Orthorhombic Na2HgBr3Cl from first principles

Na2HgBr3Cl was derived from Na2HgBr4 (Cmmm; itself a constructed crystal) by replacing 25% of the Br by Cl in an ordered pattern.

How was it computed?
Our DFT code relaxed the cell in r2SCAN, with our DFT code's soft PAW datasets, plane waves to 500 eV, Gaussian smearing of 0.02 eV. That geometry also served for the hybrid HSE06 (Quantum ESPRESSO).

Computing times, on virtual CPUs of a shared Intel Xeon server
Method | k-points | One run
r2SCAN (our DFT code) | 4×4×6 | 96 s on 1 CPU
HSE06 (Quantum ESPRESSO) | 2×2×3 | not given
One run is the wall time to compute the 7-atom cell from scratch, at fixed geometry with those k-points, plus any analysis of its bands, orbitals and charges, which differs between methods.

Spin-orbit coupling is left out of the properties listed below, though the crystal holds Hg. The formation energy's elemental references include the Br2 molecule.

Where are the atoms?
The crystal is orthorhombic (Amm2). Its primitive cell in JSON:
{"lattice_angstrom": [[4.257, -5.6826, 0.0], [4.257, 5.6826, 0.0], [0.0, 0.0, 4.1606]], "species": ["Na", "Na", "Cl", "Br", "Br", "Br", "Hg"], "fractional": [[0.0024, 0.4788, 0.0], [0.4788, 0.0024, 0.0], [0.2868, 0.2868, 0.0], [0.7382, 0.7382, 0.0], [0.7348, 0.2504, 0.5], [0.2504, 0.7348, 0.5], [0.5086, 0.5086, 0.5]]}

What does the calculation predict?
Property | Method and value
Band gap (eV) | r2SCAN gives 2.39, HSE06 gives 2.91
Formation energy (eV/atom) | r2SCAN gives −1.401
Volume per atom (Å³) | r2SCAN gives 28.76
Mean static permittivity | r2SCAN gives 7.6

In r2SCAN the gap is direct; the valence edge is mainly Br p; the conduction edge is mainly Hg s and Br p. The machine-learned potential PET-OMAD-S+D3(BJ) disagrees on the volume per atom, giving 26.30 Å³. Local-orbital LDA in the program CP2K disagrees on the volume per atom, giving 26.60 Å³.

What is known of its stability?
At 0 K, r2SCAN finds no imaginary vibration at the zone centre. Its r2SCAN energy of mixing from Na2HgBr4 and Na2HgCl4 in the Cmmm structure is +5 meV/atom.